Relaxed structures from a DFT study of benzene adsorbed on bare Cu(111)

They can include metastable forms and reference structures, such as a clean host or a free molecule. Learned potentials proposed many of the starting structures, and made any amorphous part.

A slab (C6Cu64H6), relaxed in r2SCAN+rVV10 with the first 32 atoms held:
76
Lattice="10.07 0 0 -5.035 8.7209 0 0 0 27" pbc="T T F"
Cu 0 1.454 5
Cu 2.518 1.454 5
Cu 5.035 1.454 5
Cu 7.553 1.454 5
Cu -1.259 3.634 5
Cu 1.259 3.634 5
Cu 3.776 3.634 5
Cu 6.294 3.634 5
Cu -2.518 5.814 5
Cu 0 5.814 5
Cu 2.518 5.814 5
Cu 5.035 5.814 5
Cu -3.776 7.994 5
Cu -1.259 7.994 5
Cu 1.259 7.994 5
Cu 3.776 7.994 5
Cu 1.259 0.727 7.056
Cu 3.776 0.727 7.056
Cu 6.294 0.727 7.056
Cu 8.811 0.727 7.056
Cu 0 2.907 7.056
Cu 2.518 2.907 7.056
Cu 5.035 2.907 7.056
Cu 7.553 2.907 7.056
Cu -1.259 5.087 7.056
Cu 1.259 5.087 7.056
Cu 3.776 5.087 7.056
Cu 6.294 5.087 7.056
Cu -2.518 7.267 7.056
Cu 0 7.267 7.056
Cu 2.518 7.267 7.056
Cu 5.035 7.267 7.056
Cu 2.48 0.021 9.092
Cu 4.994 0.022 9.092
Cu 7.512 0.027 9.102
Cu 10.031 0.029 9.1
Cu 1.214 2.199 9.101
Cu 3.737 2.207 9.085
Cu 6.259 2.201 9.101
Cu 8.77 2.203 9.145
Cu -0.044 4.382 9.102
Cu 2.478 4.383 9.091
Cu 4.995 4.384 9.09
Cu 7.517 4.38 9.101
Cu -1.298 6.565 9.093
Cu 1.223 6.561 9.087
Cu 3.737 6.563 9.091
Cu 6.251 6.561 9.085
Cu 2.481 1.479 11.116
Cu 4.965 1.479 11.114
Cu 1.22 3.67 11.113
Cu 3.725 3.663 11.127
Cu 6.229 3.671 11.111
Cu 2.468 5.842 11.128
Cu 4.983 5.843 11.127
Cu -2.574 5.861 11.114
Cu -0.048 5.859 11.115
Cu -3.817 8.012 11.116
Cu -1.311 8.024 11.134
Cu 1.195 8.012 11.114
Cu 3.725 8.009 11.113
Cu -0.027 1.468 11.16
Cu 7.473 1.467 11.16
Cu -1.311 3.694 11.16
C 8.69 0.832 13.822
H 6.543 1.021 13.85
C -0.158 1.509 13.824
C 7.49 1.548 13.814
C -0.138 2.907 13.826
C 7.514 2.945 13.818
H 6.583 3.502 13.841
C -1.336 3.627 13.818
H 3.637 8.468 13.847
H 0.771 0.953 13.866
H 0.81 3.434 13.854
H -1.319 4.71 13.857

A slab (C6Cu64H6), relaxed in r2SCAN+rVV10 with the first 32 atoms held:
76
Lattice="10.07 0 0 -5.035 8.7209 0 0 0 27" pbc="T T F"
Cu 0 1.454 5
Cu 2.518 1.454 5
Cu 5.035 1.454 5
Cu 7.553 1.454 5
Cu -1.259 3.634 5
Cu 1.259 3.634 5
Cu 3.776 3.634 5
Cu 6.294 3.634 5
Cu -2.518 5.814 5
Cu 0 5.814 5
Cu 2.518 5.814 5
Cu 5.035 5.814 5
Cu -3.776 7.994 5
Cu -1.259 7.994 5
Cu 1.259 7.994 5
Cu 3.776 7.994 5
Cu 1.259 0.727 7.056
Cu 3.776 0.727 7.056
Cu 6.294 0.727 7.056
Cu 8.811 0.727 7.056
Cu 0 2.907 7.056
Cu 2.518 2.907 7.056
Cu 5.035 2.907 7.056
Cu 7.553 2.907 7.056
Cu -1.259 5.087 7.056
Cu 1.259 5.087 7.056
Cu 3.776 5.087 7.056
Cu 6.294 5.087 7.056
Cu -2.518 7.267 7.056
Cu 0 7.267 7.056
Cu 2.518 7.267 7.056
Cu 5.035 7.267 7.056
Cu 2.48 0.023 9.089
Cu 4.992 0.018 9.079
Cu 7.514 0.023 9.09
Cu 10.037 0.019 9.083
Cu 1.22 2.21 9.104
Cu 3.738 2.212 9.102
Cu 6.258 2.201 9.089
Cu 8.772 2.202 9.091
Cu -0.03 4.378 9.104
Cu 4.988 4.378 9.103
Cu 7.516 4.389 9.08
Cu -1.298 6.563 9.087
Cu 1.228 6.557 9.104
Cu 3.731 6.56 9.104
Cu 6.254 6.562 9.089
Cu 2.479 4.383 9.168
Cu -0.066 1.467 11.109
Cu 2.468 1.463 11.108
Cu 5.003 1.463 11.107
Cu 7.503 1.482 11.134
Cu -1.333 3.657 11.109
Cu 6.267 3.657 11.108
Cu -2.569 5.844 11.126
Cu -0.069 5.852 11.106
Cu 5 5.854 11.108
Cu -3.824 8.023 11.126
Cu -1.31 8.022 11.125
Cu 1.201 8.045 11.109
Cu 3.732 8.046 11.108
Cu 1.17 3.641 11.18
Cu 3.768 3.638 11.181
Cu 2.467 5.887 11.181
C 2.605 2.986 13.62
C 1.331 3.576 13.615
C 3.755 3.787 13.615
C 1.213 4.972 13.619
C 3.629 5.186 13.615
C 2.36 5.781 13.611
H 2.7 1.906 13.685
H 0.447 2.956 13.706
H 4.734 3.332 13.705
H 0.23 5.431 13.682
H 4.517 5.808 13.677
H 2.265 6.857 13.7

A slab (C6Cu64H6), relaxed in r2SCAN+rVV10 with the first 32 atoms held:
76
Lattice="10.07 0 0 -5.035 8.7209 0 0 0 27" pbc="T T F"
Cu 0 1.454 5
Cu 2.518 1.454 5
Cu 5.035 1.454 5
Cu 7.553 1.454 5
Cu -1.259 3.634 5
Cu 1.259 3.634 5
Cu 3.776 3.634 5
Cu 6.294 3.634 5
Cu -2.518 5.814 5
Cu 0 5.814 5
Cu 2.518 5.814 5
Cu 5.035 5.814 5
Cu -3.776 7.994 5
Cu -1.259 7.994 5
Cu 1.259 7.994 5
Cu 3.776 7.994 5
Cu 1.259 0.727 7.056
Cu 3.776 0.727 7.056
Cu 6.294 0.727 7.056
Cu 8.811 0.727 7.056
Cu 0 2.907 7.056
Cu 2.518 2.907 7.056
Cu 5.035 2.907 7.056
Cu 7.553 2.907 7.056
Cu -1.259 5.087 7.056
Cu 1.259 5.087 7.056
Cu 3.776 5.087 7.056
Cu 6.294 5.087 7.056
Cu -2.518 7.267 7.056
Cu 0 7.267 7.056
Cu 2.518 7.267 7.056
Cu 5.035 7.267 7.056
Cu 2.478 0.026 9.102
Cu 4.998 0.028 9.1
Cu 7.516 0.021 9.093
Cu 10.03 0.022 9.094
Cu 1.225 2.2 9.101
Cu 3.737 2.203 9.142
Cu 6.251 2.199 9.1
Cu 8.774 2.206 9.086
Cu -0.04 4.383 9.089
Cu 2.483 4.38 9.101
Cu 4.992 4.382 9.101
Cu 7.515 4.383 9.091
Cu -1.296 6.562 9.091
Cu 1.217 6.56 9.086
Cu 3.738 6.564 9.095
Cu 6.259 6.561 9.089
Cu -0.066 1.478 11.117
Cu 7.517 1.478 11.117
Cu -1.309 3.663 11.128
Cu 1.195 3.669 11.108
Cu 6.257 3.67 11.109
Cu -2.565 5.842 11.129
Cu -0.05 5.843 11.128
Cu 2.463 5.859 11.117
Cu 4.989 5.858 11.117
Cu -3.836 8.014 11.118
Cu -1.307 8.009 11.109
Cu 1.22 8.012 11.118
Cu 3.726 8.023 11.136
Cu 2.445 1.469 11.158
Cu 5.008 1.469 11.157
Cu 3.726 3.69 11.159
C 2.318 2.339 13.847
C 4.504 3.379 13.849
C 3.114 3.492 13.843
H 2.3 0.187 13.892
C 4.312 0.967 13.861
C 2.915 1.079 13.852
H 6.184 2.027 13.899
C 5.104 2.112 13.858
H 1.238 2.428 13.877
H 5.12 4.27 13.881
H 2.649 4.471 13.876
H -0.259 8.708 13.9

A slab (C6Cu64H6), relaxed in r2SCAN+rVV10 with the first 32 atoms held:
76
Lattice="10.07 0 0 -5.035 8.7209 0 0 0 27" pbc="T T F"
Cu 0 1.454 5
Cu 2.518 1.454 5
Cu 5.035 1.454 5
Cu 7.553 1.454 5
Cu -1.259 3.634 5
Cu 1.259 3.634 5
Cu 3.776 3.634 5
Cu 6.294 3.634 5
Cu -2.518 5.814 5
Cu 0 5.814 5
Cu 2.518 5.814 5
Cu 5.035 5.814 5
Cu -3.776 7.994 5
Cu -1.259 7.994 5
Cu 1.259 7.994 5
Cu 3.776 7.994 5
Cu 1.259 0.727 7.056
Cu 3.776 0.727 7.056
Cu 6.294 0.727 7.056
Cu 8.811 0.727 7.056
Cu 0 2.907 7.056
Cu 2.518 2.907 7.056
Cu 5.035 2.907 7.056
Cu 7.553 2.907 7.056
Cu -1.259 5.087 7.056
Cu 1.259 5.087 7.056
Cu 3.776 5.087 7.056
Cu 6.294 5.087 7.056
Cu -2.518 7.267 7.056
Cu 0 7.267 7.056
Cu 2.518 7.267 7.056
Cu 5.035 7.267 7.056
Cu 2.477 0.02 9.084
Cu 4.997 0.022 9.093
Cu 7.514 0.021 9.096
Cu 10.035 0.02 9.087
Cu 1.22 2.204 9.1
Cu 3.739 2.201 9.092
Cu 6.256 2.202 9.097
Cu 8.774 2.202 9.096
Cu -0.033 4.386 9.115
Cu 2.475 4.385 9.114
Cu 4.998 4.383 9.092
Cu 7.515 4.382 9.094
Cu -1.294 6.561 9.1
Cu 1.22 6.556 9.115
Cu 3.736 6.562 9.1
Cu 6.256 6.566 9.085
Cu -0.053 1.47 11.116
Cu 2.475 1.469 11.115
Cu 4.987 1.482 11.134
Cu 7.502 1.482 11.135
Cu 1.212 3.638 11.15
Cu -1.322 3.652 11.117
Cu 3.744 3.653 11.113
Cu 6.245 3.661 11.134
Cu -2.581 5.844 11.116
Cu 5.001 5.843 11.115
Cu -0.072 5.855 11.15
Cu -3.825 8.022 11.127
Cu -1.317 8.034 11.116
Cu 1.209 8.04 11.117
Cu 3.735 8.032 11.117
Cu 2.49 5.854 11.15
H 1.38 2.651 13.89
H -0.855 3.728 13.879
C 1.298 3.732 13.86
H 3.43 4.05 13.881
C 0.042 4.34 13.861
C 2.453 4.52 13.863
C -0.064 5.733 13.859
C 2.351 5.912 13.86
H -1.041 6.203 13.89
C 1.091 6.518 13.862
H 3.245 6.524 13.89
H 1.009 7.6 13.881

A slab (C6Cu64H6), relaxed in rev-vdW-DF2 with the first 32 atoms held:
76
Lattice="10.204 0 0 -5.102 8.8369 0 0 0 27.3591" pbc="T T F"
Cu 0 1.473 5.066
Cu 2.551 1.473 5.066
Cu 5.102 1.473 5.066
Cu 7.653 1.473 5.066
Cu -1.276 3.682 5.066
Cu 1.276 3.682 5.066
Cu 3.826 3.682 5.066
Cu 6.378 3.682 5.066
Cu -2.551 5.891 5.066
Cu 0 5.891 5.066
Cu 2.551 5.891 5.066
Cu 5.102 5.891 5.066
Cu -3.826 8.1 5.066
Cu -1.276 8.1 5.066
Cu 1.276 8.1 5.066
Cu 3.826 8.1 5.066
Cu 1.276 0.737 7.15
Cu 3.826 0.737 7.15
Cu 6.378 0.737 7.15
Cu 8.928 0.737 7.15
Cu 0 2.946 7.15
Cu 2.551 2.946 7.15
Cu 5.102 2.946 7.15
Cu 7.653 2.946 7.15
Cu -1.276 5.155 7.15
Cu 1.276 5.155 7.15
Cu 3.826 5.155 7.15
Cu 6.378 5.155 7.15
Cu -2.551 7.364 7.15
Cu 0 7.364 7.15
Cu 2.552 7.364 7.15
Cu 5.102 7.364 7.15
Cu 2.518 0.019 9.213
Cu 5.066 0.02 9.214
Cu 7.617 0.021 9.217
Cu 10.17 0.022 9.216
Cu 1.239 2.227 9.216
Cu 3.792 2.232 9.209
Cu 6.344 2.228 9.216
Cu 8.894 2.229 9.241
Cu -0.036 4.439 9.217
Cu 2.517 4.439 9.213
Cu 5.066 4.439 9.211
Cu 7.62 4.438 9.217
Cu -1.31 6.649 9.214
Cu 1.243 6.646 9.211
Cu 3.792 6.646 9.213
Cu 6.341 6.646 9.209
Cu -0.027 1.488 11.286
Cu 2.518 1.495 11.269
Cu 5.05 1.496 11.27
Cu 7.595 1.49 11.286
Cu -1.319 3.723 11.286
Cu 1.241 3.71 11.264
Cu 3.784 3.707 11.278
Cu 6.327 3.712 11.263
Cu -2.597 5.925 11.27
Cu -0.041 5.924 11.27
Cu 2.509 5.915 11.279
Cu 5.059 5.916 11.279
Cu -3.863 8.118 11.269
Cu -1.319 8.125 11.282
Cu 1.226 8.119 11.27
Cu 3.783 8.117 11.264
H 0.735 0.783 14.224
C 8.776 0.826 14.212
H 6.641 1.174 14.226
C -0.157 1.413 14.21
C 7.632 1.631 14.211
C -0.032 2.806 14.214
C 7.76 3.025 14.215
H 0.96 3.264 14.223
C -1.175 3.613 14.213
H 6.867 3.655 14.224
H -1.076 4.7 14.23
H 3.575 8.575 14.219

A slab (C6Cu64H6), relaxed in vdW-DF2 with the first 32 atoms held:
76
Lattice="10.6168 0 0 -5.3084 9.1944 0 0 0 28.4661" pbc="T T F"
Cu 0 1.533 5.271
Cu 2.655 1.533 5.271
Cu 5.308 1.533 5.271
Cu 7.963 1.533 5.271
Cu -1.327 3.831 5.271
Cu 1.327 3.831 5.271
Cu 3.981 3.831 5.271
Cu 6.636 3.831 5.271
Cu -2.655 6.13 5.271
Cu 0 6.13 5.271
Cu 2.655 6.13 5.271
Cu 5.308 6.13 5.271
Cu -3.981 8.428 5.271
Cu -1.327 8.428 5.271
Cu 1.327 8.428 5.271
Cu 3.981 8.428 5.271
Cu 1.327 0.766 7.439
Cu 3.981 0.766 7.439
Cu 6.636 0.766 7.439
Cu 9.289 0.766 7.439
Cu 0 3.065 7.439
Cu 2.655 3.065 7.439
Cu 5.308 3.065 7.439
Cu 7.963 3.065 7.439
Cu -1.327 5.363 7.439
Cu 1.327 5.363 7.439
Cu 3.981 5.363 7.439
Cu 6.636 5.363 7.439
Cu -2.655 7.662 7.439
Cu 0 7.662 7.439
Cu 2.655 7.662 7.439
Cu 5.308 7.662 7.439
Cu 2.631 0.013 9.588
Cu 5.283 0.013 9.588
Cu 7.938 0.012 9.587
Cu 10.594 0.013 9.586
Cu 1.305 2.312 9.587
Cu 3.957 2.313 9.585
Cu 6.61 2.312 9.586
Cu 9.266 2.312 9.595
Cu -0.023 4.612 9.587
Cu 2.632 4.612 9.587
Cu 5.283 4.612 9.586
Cu 7.938 4.612 9.587
Cu -1.351 6.911 9.588
Cu 1.304 6.909 9.587
Cu 3.958 6.907 9.587
Cu 6.611 6.909 9.586
Cu -0.017 1.542 11.734
Cu 2.633 1.546 11.743
Cu 5.279 1.546 11.741
Cu 7.931 1.542 11.732
Cu 1.307 3.847 11.734
Cu 3.957 3.845 11.747
Cu 6.606 3.847 11.733
Cu -1.352 3.853 11.733
Cu -2.68 6.147 11.742
Cu -0.024 6.147 11.741
Cu 2.631 6.143 11.746
Cu 5.285 6.143 11.747
Cu -4.003 8.439 11.742
Cu -1.352 8.442 11.748
Cu 1.3 8.44 11.741
Cu 3.958 8.437 11.734
H 7.524 0.487 15.185
C 9.623 0.988 15.194
C 8.254 1.288 15.189
H 1.008 1.791 15.198
C -0.05 2.022 15.197
C 7.829 2.623 15.188
H 6.771 2.855 15.182
C -0.475 3.358 15.196
C -1.843 3.659 15.191
H 0.256 4.159 15.195
H -2.171 4.691 15.189
H 4.642 9.15 15.192
